Relaxed structures from a DFT study of rock-salt MgO; (111) film at -1% biaxial strain

They can include metastable forms, forms that only their symmetry keeps from distorting, and reference structures, such as a clean host or a free molecule. Many lattices were held, and may come from another functional. Learned potentials proposed many of the starting structures, and made any amorphous part.

A crystal, started in the rock salt structure (MgO), relaxed in PBEsol while clamped as a (111) film:
{"group": "R-3m", "cell": {"a": 2.948, "c": 7.319}, "sites": [["Mg", "3a", 0, 0, 0], ["O", "3b", 0, 0, 0.5]]}

A crystal, started in the rock salt structure (MgO), relaxed in r2SCAN+rVV10 while clamped as a (111) film:
{"group": "R-3m", "cell": {"a": 2.931, "c": 7.277}, "sites": [["Mg", "3a", 0, 0, 0], ["O", "3b", 0, 0, 0.5]]}

A crystal, started in the rock salt structure (MgO), relaxed in LDA while clamped as a (111) film:
{"group": "R-3m", "cell": {"a": 2.913, "c": 7.236}, "sites": [["Mg", "3a", 0, 0, 0], ["O", "3b", 0, 0, 0.5]]}
